Relaxed crystal structures

NaGaO2 (I-42d), relaxed in r2SCAN:
{"group": "I-42d", "cell": {"a": 5.175, "c": 7.666}, "sites": [["Ga", "4a", 0, 0, 0], ["Na", "4b", 0, 0, 0.5], ["O", "8d", 0.1756, 0.25, 0.125]]}

LiGaO2 (P3221), relaxed in r2SCAN:
{"group": "P3_221", "cell": {"a": 4.948, "c": 5.881}, "sites": [["Ga", "3a", 0.3999, 0, "2/3"], ["Li", "3b", 0.3575, 0, "1/6"], ["O", "6c", 0.3812, 0.3476, 0.7517]]}

Li2Zn3O4 (Cmcm), relaxed in r2SCAN:
{"group": "Cmcm", "cell": {"a": 8.222, "b": 7.27, "c": 6.515}, "sites": [["Zn", "8e", 0.164, 0, 0], ["Li", "8g", 0.3615, 0.2239, 0.25], ["Zn", "4c", 0, 0.3414, 0.25], ["O", "8f", 0, 0.2046, 0.9864], ["O", "8g", 0.2119, 0.4725, 0.25]]}

LiTlO2 (P41212), relaxed in r2SCAN:
{"group": "P4_12_12", "cell": {"a": 5.849, "c": 6.67}, "sites": [["Tl", "4a", 0.1699, 0.1699, 0], ["Li", "4a", 0.8128, 0.8128, 0], ["O", "8b", 0.2977, 0.3399, 0.7391]]}

LiInO2 (P41212), relaxed in r2SCAN:
{"group": "P4_12_12", "cell": {"a": 5.705, "c": 6.607}, "sites": [["In", "4a", 0.1687, 0.1687, 0], ["Li", "4a", 0.8133, 0.8133, 0], ["O", "8b", 0.3057, 0.3249, 0.7471]]}
